Relaxed structures from a DFT study of the coincidence interface of NiAl(110) with Ru(0001)

They can include metastable forms and reference structures, such as a clean host or a free molecule. Learned potentials proposed many of the starting structures, and made any amorphous part.

A slab (Al31Ni31Ru60), relaxed in r2SCAN with the first 15 atoms held:
122
Lattice="0 8.0993 0 -11.4542 -4.0497 0 0 0 27.3963" pbc="T T F"
Ru -9.163 -2.699 21.396
Ru -6.873 -1.35 21.396
Ru -9.163 0 21.396
Ru -4.582 0 21.396
Ru 0 0 21.396
Ru -6.873 1.35 21.396
Ru -2.291 1.35 21.396
Ru -9.163 2.7 21.396
Ru -4.582 2.7 21.396
Ru 0 2.7 21.396
Ru -6.873 4.05 21.396
Ru -2.291 4.05 21.396
Ru -4.582 5.4 21.396
Ru 0 5.4 21.396
Ru -2.291 6.75 21.396
Al -9.889 0.011 6.757
Al -7.024 0.015 6.758
Al -4.147 0.017 6.756
Al -1.303 0.015 6.768
Al -9.887 4.06 6.764
Al -7.016 4.057 6.766
Al -4.166 4.055 6.758
Al -1.293 4.057 6.762
Ni -11.315 -2.016 6.949
Ni -8.459 -2.016 6.936
Ni -11.318 2.038 6.938
Ni -8.461 2.037 6.945
Ni -5.593 2.033 6.949
Ni -5.59 6.09 6.92
Ni -2.723 6.08 6.922
Ni -2.72 2.04 6.952
Al -7.025 -2.016 8.83
Al -4.157 2.036 8.844
Al -4.156 6.086 8.809
Al -1.292 6.088 8.838
Al -9.88 -2.018 8.866
Ni -11.325 0.008 8.88
Ni -8.452 0.014 8.868
Ni -5.574 0.015 8.889
Ni -2.745 0.019 8.926
Al -9.895 2.04 8.865
Al -7.02 2.033 8.854
Al -1.298 2.039 8.862
Ni -11.325 4.065 8.887
Ni -8.451 4.057 8.887
Ni -5.568 4.054 8.919
Ni -2.738 4.056 8.898
Ni -5.595 -1.963 10.769
Al -9.882 0.011 10.83
Ni -5.543 1.977 10.849
Ni -2.72 6.034 10.778
Ni -8.412 -2.056 10.899
Ni -11.334 -2.036 10.896
Al -7.051 0.007 10.892
Al -1.35 0.031 10.903
Ni -11.36 2.073 10.907
Ni -8.441 2.065 10.885
Ni -2.773 2.099 10.859
Al -6.969 4.043 10.891
Al -9.891 4.061 10.896
Al -1.262 4.068 10.923
Al -4.098 -0.061 11.01
Al -4.224 4.135 11.006
Ni -8.589 -0.018 12.838
Ni -5.605 0.032 12.85
Al -9.858 -2.203 12.897
Al -6.783 -2.046 12.886
Ni -11.104 0.03 12.868
Ni -0.048 0.014 12.876
Al -6.973 1.959 12.892
Al -4.169 2.035 12.909
Al -1.34 2.135 12.905
Al -9.896 2.223 12.897
Ni -2.762 4.041 12.866
Ni -8.28 4.056 12.867
Ni -4.165 6.095 12.865
Al -1.53 6.103 12.892
Ru -5.326 -1.34 15.03
Ru -3.06 -0.012 14.993
Ru -9.904 4.056 15.011
Ru -5.31 4.071 14.988
Ru -3.034 5.415 15.03
Ru -9.925 -1.254 15.115
Ru -7.549 0.003 15.057
Ru -9.916 1.264 15.113
Ru -0.701 1.316 15.115
Ru -5.356 1.36 15.057
Ru -3.009 2.694 15.063
Ru -7.667 2.759 15.102
Ru -0.803 4.058 15.056
Ru -7.665 5.358 15.087
Ru -0.695 6.783 15.097
Ru -4.568 0.001 17.137
Ru -4.575 2.718 17.138
Ru -4.572 5.394 17.146
Ru -2.286 6.756 17.139
Ru -9.169 -2.693 17.192
Ru -6.865 -1.344 17.179
Ru -9.127 0.002 17.225
Ru -2.286 1.338 17.153
Ru -6.867 1.356 17.183
Ru -9.169 2.704 17.195
Ru -0.004 2.712 17.186
Ru -11.443 4.05 17.24
Ru -6.852 4.058 17.152
Ru -2.298 4.052 17.213
Ru -0.002 5.393 17.18
Ru -9.915 -1.35 19.329
Ru -5.326 -1.352 19.302
Ru -7.615 0 19.333
Ru -3.044 -0.003 19.322
Ru -9.916 1.349 19.33
Ru -5.325 1.35 19.303
Ru -0.758 1.351 19.328
Ru -7.618 2.704 19.317
Ru -3.047 2.691 19.316
Ru -9.912 4.049 19.327
Ru -5.332 4.049 19.322
Ru -0.755 4.05 19.325
Ru -7.619 5.396 19.32
Ru -3.046 5.406 19.313
Ru -0.758 6.745 19.326

A slab (Al32Ni32Ru60), relaxed in r2SCAN with the first 15 atoms held:
124
Lattice="0 8.0993 0 -11.4542 -4.0497 0 0 0 27.3963" pbc="T T F"
Ru -9.163 -2.699 21.396
Ru -6.873 -1.35 21.396
Ru -9.163 0 21.396
Ru -4.582 0 21.396
Ru 0 0 21.396
Ru -6.873 1.35 21.396
Ru -2.291 1.35 21.396
Ru -9.163 2.7 21.396
Ru -4.582 2.7 21.396
Ru 0 2.7 21.396
Ru -6.873 4.05 21.396
Ru -2.291 4.05 21.396
Ru -4.582 5.4 21.396
Ru 0 5.4 21.396
Ru -2.291 6.75 21.396
Al -9.937 0 6.673
Al -7.068 0 6.663
Al -4.213 0 6.675
Al -1.339 0 6.67
Al -9.936 4.05 6.653
Al -7.075 4.05 6.668
Al -4.197 4.05 6.675
Al -1.346 4.05 6.669
Ni -11.364 -2.023 6.857
Ni -8.507 -2.024 6.853
Ni -11.364 2.024 6.857
Ni -8.507 2.024 6.853
Ni -5.64 2.028 6.859
Ni -2.771 2.022 6.863
Ni -5.64 6.071 6.859
Ni -2.771 6.078 6.863
Al -9.935 -2.022 8.777
Al -7.078 -2.024 8.77
Ni -11.373 0 8.798
Ni -8.495 0 8.786
Ni -5.655 0 8.807
Ni -2.771 0 8.781
Al -9.935 2.023 8.777
Al -7.078 2.025 8.77
Al -4.206 2.025 8.771
Al -1.336 2.027 8.777
Ni -11.347 4.05 8.784
Ni -8.525 4.05 8.783
Ni -5.638 4.05 8.774
Ni -2.759 4.05 8.816
Al -4.206 6.075 8.771
Al -1.336 6.073 8.777
Al -1.328 0 10.748
Al -7.088 4.05 10.735
Ni -11.36 -2.034 10.83
Ni -8.508 -2.035 10.825
Al -9.929 0 10.752
Al -7.092 0 10.836
Al -4.207 0 10.777
Ni -11.36 2.034 10.83
Ni -8.508 2.036 10.825
Ni -5.648 2.006 10.797
Ni -2.767 2.048 10.803
Al -9.936 4.05 10.835
Al -4.217 4.05 10.785
Ni -5.648 6.094 10.797
Ni -2.767 6.052 10.803
Al -1.315 4.05 10.856
Ni -2.739 0 12.647
Ni -5.715 4.05 12.655
Ni -11.129 0 12.813
Ni -8.674 0 12.791
Ni -5.534 0 12.819
Ni -0.152 0 12.842
Ni -8.266 4.05 12.834
Ni -2.891 4.05 12.82
Al -9.931 -2.247 12.857
Al -7.031 -1.879 12.865
Al -7.031 1.88 12.865
Al -4.212 2.038 12.872
Al -9.931 2.248 12.857
Al -1.379 2.167 12.872
Al -1.379 5.933 12.872
Al -4.212 6.062 12.872
Ru -7.554 0 15.024
Ru -9.909 4.05 14.969
Ru -0.801 4.05 15.028
Ru -9.913 -1.266 15.076
Ru -5.344 -1.333 15.075
Ru -3.055 0 15.068
Ru -9.913 1.267 15.076
Ru -5.344 1.334 15.075
Ru -0.709 1.317 15.09
Ru -3.009 2.698 15.074
Ru -7.65 2.765 15.083
Ru -5.278 4.05 15.053
Ru -7.65 5.335 15.083
Ru -3.009 5.402 15.074
Ru -0.709 6.783 15.09
Ru -9.167 -2.699 17.167
Ru -6.872 -1.351 17.181
Ru -11.449 -1.342 17.161
Ru -9.131 0 17.207
Ru -4.575 0 17.18
Ru -11.449 1.343 17.161
Ru -2.279 1.338 17.163
Ru -6.872 1.351 17.181
Ru -9.167 2.699 17.167
Ru -4.571 2.706 17.173
Ru -11.436 4.05 17.229
Ru -6.842 4.05 17.169
Ru -2.293 4.05 17.21
Ru -4.571 5.394 17.173
Ru -2.279 6.762 17.163
Ru -5.331 -1.352 19.314
Ru -9.914 -1.35 19.323
Ru -7.619 0 19.329
Ru -3.043 0 19.329
Ru -9.914 1.35 19.323
Ru -5.331 1.352 19.314
Ru -0.751 1.354 19.324
Ru -7.622 2.703 19.316
Ru -3.042 2.694 19.317
Ru -9.909 4.05 19.32
Ru -5.332 4.05 19.333
Ru -0.75 4.05 19.316
Ru -7.622 5.397 19.316
Ru -3.042 5.405 19.317
Ru -0.751 6.746 19.324

A slab (Al32Ni32Ru60), relaxed in r2SCAN with the first 15 atoms held:
124
Lattice="0 8.0993 0 -11.4542 -4.0497 0 0 0 27.3963" pbc="T T F"
Ru -9.163 -2.699 21.396
Ru -6.873 -1.35 21.396
Ru -9.163 0 21.396
Ru -4.582 0 21.396
Ru 0 0 21.396
Ru -6.873 1.35 21.396
Ru -2.291 1.35 21.396
Ru -9.163 2.7 21.396
Ru -4.582 2.7 21.396
Ru 0 2.7 21.396
Ru -6.873 4.05 21.396
Ru -2.291 4.05 21.396
Ru -4.582 5.4 21.396
Ru 0 5.4 21.396
Ru -2.291 6.75 21.396
Al -9.414 0 6.668
Al -6.536 0 6.676
Al -3.685 0 6.671
Al -0.822 0 6.673
Al -9.407 4.05 6.662
Al -6.551 4.05 6.675
Al -3.678 4.05 6.671
Al -0.821 4.05 6.654
Ni -10.846 -2.025 6.854
Ni -7.979 -2.021 6.859
Ni -10.846 2.026 6.854
Ni -7.979 2.022 6.859
Ni -5.109 2.028 6.864
Ni -2.25 2.024 6.859
Ni -5.109 6.072 6.864
Ni -2.25 6.076 6.859
Al -9.417 -2.025 8.77
Al -6.546 -2.024 8.771
Ni -10.864 0 8.783
Ni -7.977 0 8.774
Ni -5.099 0 8.819
Ni -2.258 0 8.8
Al -9.417 2.025 8.77
Al -6.546 2.025 8.771
Al -3.675 2.023 8.779
Al -0.819 2.023 8.777
Ni -10.834 4.05 8.785
Ni -7.995 4.05 8.804
Ni -5.109 4.05 8.781
Ni -2.232 4.05 8.786
Al -3.675 6.077 8.779
Al -0.819 6.077 8.777
Al -9.426 0 10.735
Ni -10.846 -2.015 10.826
Ni -7.988 -2.043 10.799
Al -6.56 0 10.791
Al -0.811 0 10.752
Ni -10.846 2.015 10.826
Ni -7.988 2.043 10.799
Ni -5.107 2.001 10.802
Ni -2.244 2.036 10.831
Al -9.43 4.05 10.835
Al -6.55 4.05 10.77
Al -3.669 4.05 10.752
Al -0.818 4.05 10.836
Ni -5.107 6.099 10.802
Ni -2.244 6.064 10.831
Al -3.652 0 10.858
Ni -5.094 4.05 12.639
Ni -8.065 0 12.666
Ni -10.6 0 12.833
Ni -5.216 0 12.818
Ni -2.014 0 12.81
Ni -11.014 4.05 12.794
Ni -7.859 4.05 12.821
Ni -2.489 4.05 12.845
Al -9.37 -2.179 12.863
Al -6.546 -2 12.872
Al -3.718 1.894 12.873
Al -6.546 2 12.872
Al -9.37 2.179 12.863
Al -0.819 2.248 12.858
Al -0.819 5.852 12.858
Al -3.718 6.206 12.873
Ru -3.094 0 15.037
Ru -9.848 4.05 15.019
Ru -0.752 4.05 14.969
Ru -5.303 -1.352 15.074
Ru -9.94 -1.281 15.082
Ru -7.563 0 15.052
Ru -9.94 1.282 15.082
Ru -0.746 1.269 15.077
Ru -5.303 1.352 15.074
Ru -7.638 2.72 15.076
Ru -2.998 2.729 15.09
Ru -5.338 4.05 15.067
Ru -7.638 5.38 15.076
Ru -2.998 5.371 15.09
Ru -0.746 6.831 15.077
Ru -9.163 -2.698 17.181
Ru -6.862 -1.345 17.175
Ru -9.132 0 17.171
Ru -4.584 0 17.21
Ru -6.862 1.345 17.175
Ru -2.285 1.342 17.162
Ru -9.163 2.699 17.181
Ru -4.57 2.712 17.164
Ru -0.003 2.7 17.166
Ru -11.422 4.05 17.211
Ru -6.863 4.05 17.177
Ru -2.274 4.05 17.227
Ru -4.57 5.388 17.164
Ru -0.003 5.4 17.166
Ru -2.285 6.758 17.162
Ru -5.333 -1.355 19.317
Ru -9.913 -1.346 19.316
Ru -7.622 0 19.332
Ru -3.041 0 19.318
Ru -9.913 1.347 19.316
Ru -5.333 1.356 19.317
Ru -0.751 1.351 19.323
Ru -7.622 2.699 19.314
Ru -3.042 2.696 19.323
Ru -9.91 4.05 19.329
Ru -5.334 4.05 19.33
Ru -0.746 4.05 19.319
Ru -7.622 5.401 19.314
Ru -3.042 5.404 19.323
Ru -0.751 6.749 19.323

A slab (Al39Ni39Ru60), relaxed in r2SCAN with the first 15 atoms held:
138
Lattice="0 8.0993 0 -11.4542 -4.0497 0 0 0 27.3963" pbc="T T F"
Ru -9.163 -2.7 21.396
Ru -6.873 -1.35 21.396
Ru -9.163 0 21.396
Ru -4.582 0 21.396
Ru 0 0 21.396
Ru -6.873 1.35 21.396
Ru -2.291 1.35 21.396
Ru -9.163 2.7 21.396
Ru -4.582 2.7 21.396
Ru 0 2.7 21.396
Ru -6.873 4.05 21.396
Ru -2.291 4.05 21.396
Ru -4.582 5.4 21.396
Ru 0 5.4 21.396
Ru -2.291 6.749 21.396
Al -9.281 -0.742 4.717
Al -6.414 -0.737 4.721
Al -3.553 -0.733 4.713
Al -9.279 3.318 4.713
Al -6.414 3.312 4.72
Al -3.55 3.308 4.716
Al -0.69 3.311 4.714
Al -0.689 7.365 4.71
Ni -10.715 -2.761 4.918
Ni -7.851 -2.763 4.912
Ni -10.71 1.288 4.886
Ni -7.844 1.288 4.897
Ni -4.976 1.288 4.912
Ni -2.119 1.288 4.919
Ni -4.985 5.337 4.897
Ni -2.123 5.338 4.886
Al -9.282 -2.761 6.834
Ni -10.717 -0.735 6.843
Ni -7.849 -0.733 6.841
Ni -4.976 -0.745 6.841
Ni -2.12 -0.736 6.831
Al -9.279 1.286 6.802
Al -6.408 1.286 6.819
Al -3.549 1.288 6.838
Al -0.69 1.289 6.84
Ni -10.716 3.315 6.828
Ni -7.851 3.304 6.837
Ni -4.978 3.317 6.841
Ni -2.118 3.314 6.844
Al -6.419 5.336 6.82
Al -3.552 5.336 6.805
Al -0.691 5.338 6.796
Al -6.408 -0.737 8.836
Ni -10.718 1.282 8.803
Ni -7.845 1.284 8.839
Al -9.283 3.311 8.84
Al -6.419 3.312 8.836
Ni -4.984 5.334 8.845
Ni -2.118 5.331 8.809
Al -0.692 7.368 8.846
Ni -10.713 -2.761 8.883
Ni -7.852 -2.763 8.866
Al -9.283 -0.741 8.852
Al -3.546 -0.74 8.855
Ni -4.975 1.286 8.872
Ni -2.123 1.288 8.888
Al -3.55 3.309 8.859
Al -0.691 3.297 8.869
Ni -7.815 -0.664 10.847
Ni -10.677 3.314 10.838
Al -0.689 5.352 10.793
Al -9.217 -2.763 10.921
Ni -10.705 -0.792 10.892
Ni -4.989 -0.795 10.868
Ni -2.149 -0.735 10.869
Al -9.32 1.274 10.856
Al -6.369 1.303 10.893
Al -3.616 1.285 10.933
Ni -7.847 3.256 10.856
Ni -2.132 3.262 10.9
Ni -5.014 3.386 10.857
Al -3.511 5.328 10.878
Al -6.466 5.351 10.89
Al -0.692 1.227 10.968
Ni -10.878 1.264 12.794
Ni -7.844 1.321 12.821
Ni -1.892 5.321 12.825
Ni -5.036 5.369 12.834
Ni -10.536 -2.727 12.906
Al -3.499 -0.863 12.913
Al -9.222 -0.651 12.888
Al -6.406 -0.69 12.894
Ni -2.308 1.302 12.923
Al -0.684 3.127 12.903
Al -9.336 3.215 12.9
Al -6.461 3.359 12.892
Al -3.608 3.421 12.896
Ni -0.655 7.557 12.853
Ru -7.642 -0.005 15.046
Ru -5.346 1.35 15.019
Ru -9.853 1.352 15.045
Ru -0.734 1.352 15.011
Ru -7.646 2.696 15.046
Ru -5.297 4.036 15.049
Ru -7.611 5.4 15.006
Ru -3.079 5.397 15.031
Ru -9.954 -1.401 15.108
Ru -5.292 -1.348 15.055
Ru -2.999 0.044 15.124
Ru -2.991 2.657 15.123
Ru -9.958 4.107 15.101
Ru -0.758 4.148 15.103
Ru -0.763 6.688 15.067
Ru -6.865 -1.362 17.142
Ru -6.859 1.35 17.145
Ru -6.865 4.061 17.14
Ru -9.144 -2.698 17.164
Ru -9.158 0.006 17.182
Ru -4.58 0.01 17.16
Ru -11.427 1.361 17.2
Ru -2.274 1.353 17.25
Ru -9.155 2.703 17.181
Ru -4.577 2.69 17.156
Ru -0.007 2.706 17.196
Ru -2.29 4.062 17.183
Ru -4.585 5.4 17.207
Ru -2.283 6.738 17.165
Ru -0.009 8.095 17.195
Ru -9.909 -1.35 19.32
Ru -5.337 -1.347 19.315
Ru -7.618 -0.002 19.304
Ru -3.048 -0.006 19.328
Ru -9.911 1.35 19.332
Ru -5.335 1.349 19.323
Ru -0.746 1.35 19.33
Ru -7.617 2.7 19.304
Ru -3.047 2.704 19.329
Ru -5.337 4.043 19.314
Ru -9.91 4.051 19.317
Ru -0.752 4.054 19.327
Ru -7.621 5.398 19.321
Ru -3.045 5.401 19.32
Ru -0.754 6.748 19.33

A slab (Al40Ni40Ru60), relaxed in r2SCAN with the first 15 atoms held:
140
Lattice="0 8.0993 0 -11.4542 -4.0497 0 0 0 27.3963" pbc="T T F"
Ru -9.163 -2.7 21.396
Ru -6.873 -1.35 21.396
Ru -9.163 0 21.396
Ru -4.582 0 21.396
Ru 0 0 21.396
Ru -6.873 1.35 21.396
Ru -2.291 1.35 21.396
Ru -9.163 2.7 21.396
Ru -4.582 2.7 21.396
Ru 0 2.7 21.396
Ru -6.873 4.05 21.396
Ru -2.291 4.05 21.396
Ru -4.582 5.4 21.396
Ru 0 5.4 21.396
Ru -2.291 6.749 21.396
Al -11.112 -0.765 4.635
Al -8.247 -0.763 4.635
Al -5.387 -0.763 4.628
Al -2.527 -0.763 4.624
Al -11.112 3.288 4.633
Al -8.242 3.287 4.632
Al -5.39 3.286 4.628
Al -2.523 3.286 4.629
Ni -9.672 -2.787 4.817
Ni -9.679 1.261 4.816
Ni -6.815 1.261 4.816
Ni -3.956 1.262 4.816
Ni -1.093 1.262 4.818
Ni -6.82 5.313 4.82
Ni -3.961 5.311 4.811
Ni -1.086 5.311 4.806
Al -11.108 -2.788 6.725
Al -8.249 -2.788 6.737
Al -11.115 1.262 6.726
Al -8.247 1.261 6.727
Al -5.386 1.261 6.724
Al -2.526 1.263 6.731
Ni -9.673 3.285 6.75
Al -5.39 5.311 6.726
Al -2.518 5.31 6.709
Ni -1.096 7.34 6.744
Ni -9.676 -0.761 6.768
Ni -6.815 -0.762 6.763
Ni -3.956 -0.764 6.757
Ni -6.816 3.284 6.771
Ni -3.961 3.286 6.752
Ni -1.092 3.285 6.76
Ni -9.671 1.256 8.744
Ni -6.809 1.256 8.736
Ni -3.972 1.261 8.739
Ni -1.082 1.262 8.742
Al -11.119 3.283 8.747
Ni -6.816 5.311 8.748
Ni -3.937 5.307 8.701
Ni -1.112 5.31 8.739
Ni -9.683 -2.783 8.758
Al -11.117 -0.763 8.771
Al -8.233 -0.771 8.795
Al -5.384 -0.758 8.794
Al -2.531 -0.764 8.777
Al -8.231 3.29 8.79
Al -5.393 3.28 8.801
Al -2.533 3.285 8.775
Al -11.147 1.286 10.74
Al -8.239 1.251 10.747
Al -2.526 1.264 10.721
Ni -9.683 3.283 10.741
Al -5.335 5.312 10.67
Al -11.1 -2.836 10.807
Al -8.261 -2.789 10.8
Ni -9.706 -0.787 10.802
Al -5.392 1.274 10.799
Ni -1.09 3.283 10.802
Al -2.536 5.311 10.813
Ni -1.106 7.324 10.783
Ni -6.789 -0.776 10.914
Ni -3.946 -0.745 10.868
Ni -3.947 3.278 10.853
Ni -6.821 3.31 10.963
Ni -9.758 1.187 12.608
Ni -1.116 1.202 12.662
Ni -9.736 -2.756 12.836
Ni -4.158 5.341 12.783
Ni -0.956 5.304 12.796
Al -11.16 -0.831 12.879
Al -8.36 -0.802 12.874
Al -5.305 -0.395 12.895
Ni -7.091 1.296 12.852
Ni -3.599 1.279 12.851
Al -5.281 2.947 12.909
Ni -11.083 3.29 12.865
Al -8.538 3.27 12.88
Al -2.452 3.458 12.863
Al -2.406 7.184 12.88
Al -6.53 5.265 12.966
Ru -7.71 -2.691 15.047
Ru -5.333 1.325 14.98
Ru -9.921 1.381 15.047
Ru -2.983 5.388 15.02
Ru -0.746 6.731 15.034
Ru -5.327 -1.429 15.086
Ru -9.898 -1.341 15.079
Ru -7.587 0.02 15.096
Ru -3.062 0.043 15.084
Ru -0.71 1.359 15.056
Ru -3.074 2.63 15.093
Ru -7.567 2.68 15.083
Ru -9.931 4.034 15.058
Ru -5.312 4.098 15.074
Ru -0.771 4.066 15.073
Ru -11.451 -4.044 17.172
Ru -9.175 -2.696 17.22
Ru -11.448 -1.35 17.17
Ru -6.87 -1.358 17.169
Ru -9.155 0.017 17.161
Ru -4.586 -0.01 17.176
Ru -2.269 1.343 17.171
Ru -11.447 1.357 17.16
Ru -6.864 1.351 17.224
Ru -9.152 2.703 17.154
Ru -4.589 2.697 17.179
Ru -2.29 4.046 17.18
Ru -6.868 4.06 17.167
Ru -4.554 5.395 17.219
Ru -2.287 6.742 17.175
Ru -5.334 -1.353 19.327
Ru -9.917 -1.342 19.321
Ru -7.625 -0.004 19.324
Ru -3.04 -0.002 19.317
Ru -5.33 1.347 19.318
Ru -9.916 1.352 19.327
Ru -0.752 1.35 19.333
Ru -7.625 2.703 19.325
Ru -3.041 2.696 19.317
Ru -9.916 4.044 19.319
Ru -5.335 4.048 19.324
Ru -0.75 4.051 19.31
Ru -7.625 5.398 19.32
Ru -3.035 5.397 19.326
Ru -0.75 6.75 19.309

A slab (Al32Ni32Ru60), relaxed in r2SCAN with the first 15 atoms held:
124
Lattice="0 8.0993 0 -11.4542 -4.0497 0 0 0 27.3963" pbc="T T F"
Ru -9.163 -2.701 21.396
Ru -6.873 -1.351 21.396
Ru -9.163 -0.001 21.396
Ru -4.582 -0.001 21.396
Ru -6.873 1.349 21.396
Ru -2.291 1.349 21.396
Ru -9.163 2.699 21.396
Ru -4.582 2.699 21.396
Ru 0 2.699 21.396
Ru -6.873 4.049 21.396
Ru -2.291 4.049 21.396
Ru -4.582 5.399 21.396
Ru 0 5.399 21.396
Ru -2.291 6.748 21.396
Ru 0 8.098 21.396
Al -9.964 -0.678 6.663
Al -7.098 -0.679 6.662
Al -4.232 -0.671 6.661
Al -9.964 3.376 6.663
Al -7.098 3.377 6.662
Al -4.232 3.369 6.661
Al -1.37 3.377 6.661
Al -1.37 7.42 6.661
Ni -11.4 -2.701 6.845
Ni -8.532 -2.701 6.849
Ni -11.391 1.349 6.846
Ni -8.533 1.349 6.838
Ni -5.67 1.349 6.844
Ni -2.793 1.349 6.846
Ni -5.658 5.399 6.843
Ni -2.807 5.399 6.844
Al -7.106 1.349 8.749
Al -9.97 -2.701 8.756
Ni -11.397 -0.68 8.792
Ni -8.533 -0.673 8.792
Ni -5.663 -0.681 8.788
Ni -2.799 -0.673 8.789
Al -9.959 1.349 8.755
Al -4.231 1.349 8.752
Al -1.37 1.349 8.767
Ni -11.397 3.378 8.792
Ni -8.533 3.371 8.792
Ni -5.663 3.379 8.788
Ni -2.799 3.371 8.789
Al -7.091 5.399 8.753
Al -4.232 5.399 8.76
Al -1.372 5.399 8.755
Ni -5.678 1.349 10.748
Ni -11.388 -2.701 10.801
Ni -8.529 -2.701 10.755
Al -9.971 -0.673 10.802
Al -7.092 -0.676 10.794
Al -4.227 -0.684 10.795
Ni -11.391 1.349 10.764
Ni -8.529 1.349 10.797
Ni -2.81 1.349 10.79
Al -9.971 3.371 10.802
Al -7.092 3.373 10.794
Al -4.227 3.381 10.795
Al -1.375 3.363 10.809
Ni -5.665 5.399 10.799
Ni -2.793 5.399 10.776
Al -1.375 7.434 10.809
Ni -8.521 -0.548 12.746
Al -4.338 1.349 12.746
Ni -8.521 3.246 12.746
Al -1.318 5.399 12.738
Al -9.835 -2.701 12.809
Ni -11.393 -0.785 12.798
Ni -5.655 -0.796 12.768
Ni -2.821 -0.641 12.81
Ni -2.821 3.339 12.81
Ni -11.393 3.482 12.798
Ni -5.655 3.493 12.768
Al -7.202 5.399 12.821
Al -10.027 1.349 12.861
Al -7.017 1.349 12.86
Al -1.405 1.349 12.888
Al -4.182 5.399 12.883
Ru -8.441 1.349 15
Ru -6.078 5.399 15.028
Ru -10.794 -2.701 15.052
Ru -8.414 -1.399 15.058
Ru -3.852 -1.317 15.07
Ru -10.704 0.025 15.068
Ru -6.125 0.018 15.064
Ru -1.54 -0.037 15.071
Ru -3.789 1.349 15.116
Ru -10.704 2.673 15.068
Ru -6.125 2.68 15.064
Ru -1.54 2.735 15.071
Ru -3.852 4.015 15.07
Ru -8.414 4.097 15.058
Ru -1.586 5.399 15.144
Ru -6.879 -1.351 17.144
Ru -6.879 4.049 17.144
Ru -9.185 -2.701 17.167
Ru -9.16 -0.007 17.157
Ru -4.598 0.004 17.173
Ru -6.894 1.349 17.186
Ru -2.278 1.349 17.187
Ru -9.16 2.705 17.157
Ru -4.598 2.694 17.173
Ru 0 2.707 17.193
Ru -2.308 4.045 17.207
Ru -4.587 5.399 17.197
Ru -0.006 5.399 17.168
Ru -2.308 6.752 17.207
Ru 0 8.09 17.193
Ru -10.701 -2.701 19.322
Ru -8.409 -1.353 19.317
Ru -3.836 -1.347 19.324
Ru -10.697 0 19.32
Ru -6.124 -0.003 19.318
Ru -1.537 -0.003 19.324
Ru -8.416 1.349 19.307
Ru -3.83 1.349 19.323
Ru -10.697 2.697 19.32
Ru -6.124 2.7 19.318
Ru -1.537 2.7 19.324
Ru -3.836 4.045 19.324
Ru -8.409 4.05 19.317
Ru -6.127 5.399 19.306
Ru -1.537 5.399 19.334

A slab (Al33Ni33Ru60), relaxed in r2SCAN with the first 15 atoms held:
126
Lattice="0 8.0993 0 -11.4542 -4.0497 0 0 0 27.3963" pbc="T T F"
Ru -9.163 -2.699 21.396
Ru -6.873 -1.349 21.396
Ru -9.163 0.001 21.396
Ru -4.582 0.001 21.396
Ru 0 0.001 21.396
Ru -6.873 1.351 21.396
Ru -2.291 1.351 21.396
Ru -9.163 2.7 21.396
Ru -4.582 2.7 21.396
Ru 0 2.7 21.396
Ru -6.873 4.05 21.396
Ru -2.291 4.05 21.396
Ru -4.582 5.4 21.396
Ru 0 5.4 21.396
Ru -2.291 6.75 21.396
Al -8.317 -0.685 6.448
Al -8.317 3.387 6.448
Al -11.185 -0.705 6.49
Al -5.423 -0.683 6.477
Al -2.578 -0.692 6.514
Al -11.185 3.406 6.49
Al -5.423 3.384 6.477
Al -2.578 3.393 6.514
Ni -9.86 1.351 6.556
Ni -6.83 1.351 6.627
Ni -9.722 -2.699 6.694
Ni -3.94 1.351 6.67
Ni -1.192 1.351 6.71
Ni -6.879 5.4 6.683
Ni -4.012 5.4 6.71
Ni -1.123 5.4 6.685
Al -8.436 1.351 8.359
Al -5.341 1.351 8.517
Al -11.168 -2.699 8.601
Al -8.292 -2.699 8.617
Ni -9.74 -0.685 8.621
Ni -6.888 -0.678 8.552
Ni -4.016 -0.711 8.649
Al -11.188 1.351 8.622
Ni -9.74 3.386 8.621
Ni -6.888 3.379 8.552
Ni -4.016 3.412 8.649
Ni -1.13 3.36 8.623
Al -5.481 5.4 8.615
Al -2.545 5.4 8.611
Ni -1.13 7.44 8.623
Al -2.596 1.351 8.668
Ni -6.997 1.351 10.063
Ni -4.025 5.4 10.534
Ni -9.719 -2.699 10.617
Al -11.133 -0.653 10.622
Al -2.533 -0.624 10.603
Ni -9.663 1.351 10.576
Al -2.533 3.325 10.603
Al -11.133 3.354 10.622
Al -5.489 -0.664 10.68
Al -8.249 -0.645 10.665
Ni -1.09 1.351 10.691
Al -8.249 3.346 10.665
Al -5.489 3.365 10.68
Ni -6.902 5.4 10.709
Ni -4.041 1.351 10.828
Ni -1.195 5.4 10.781
Ni -6.285 1.351 12.101
Ni -9.713 -0.637 12.607
Ni -9.713 3.338 12.607
Ni -0.969 3.273 12.645
Ni -3.432 4.115 12.568
Ni -3.432 6.686 12.568
Ni -0.969 7.527 12.645
Al -8.485 -2.699 12.721
Al -10.928 1.351 12.656
Al -11.044 -2.699 12.758
Ni -7.074 -0.878 12.843
Al -2.445 1.351 12.794
Ni -7.074 3.579 12.843
Al -5.484 5.4 12.786
Al -8.365 1.351 12.9
Al -4.87 0.072 13.196
Al -4.87 2.629 13.196
Al -1.761 5.4 13.206
Ru -9.918 -1.391 15.016
Ru -3.001 -0.04 14.973
Ru -9.875 1.351 15.017
Ru -0.765 1.351 15
Ru -3.001 2.741 14.973
Ru -9.918 4.092 15.016
Ru -7.556 5.4 15.029
Ru -5.349 -1.384 15.104
Ru -7.622 0.02 15.093
Ru -7.622 2.681 15.093
Ru -5.349 4.085 15.104
Ru -0.704 4.06 15.08
Ru -3.109 5.4 15.145
Ru -0.704 6.741 15.08
Ru -5.355 1.351 15.194
Ru -9.144 -2.699 17.136
Ru -11.446 -4.039 17.154
Ru -11.446 -1.359 17.154
Ru -6.873 -1.342 17.201
Ru -9.172 -0.014 17.154
Ru -4.552 -0.008 17.201
Ru -11.431 1.351 17.187
Ru -6.892 1.351 17.22
Ru -2.294 1.351 17.151
Ru -9.172 2.715 17.154
Ru -4.552 2.709 17.201
Ru -6.873 4.043 17.201
Ru -2.275 4.044 17.167
Ru -4.582 5.4 17.248
Ru -2.275 6.756 17.167
Ru -9.916 -1.354 19.315
Ru -5.334 -1.343 19.333
Ru -7.636 -0.005 19.328
Ru -3.031 0.004 19.322
Ru -9.911 1.351 19.308
Ru -5.33 1.351 19.334
Ru -0.752 1.351 19.301
Ru -7.636 2.706 19.328
Ru -3.031 2.697 19.322
Ru -5.334 4.044 19.333
Ru -0.745 4.046 19.321
Ru -9.916 4.055 19.315
Ru -7.63 5.4 19.32
Ru -3.032 5.4 19.328
Ru -0.745 6.754 19.321
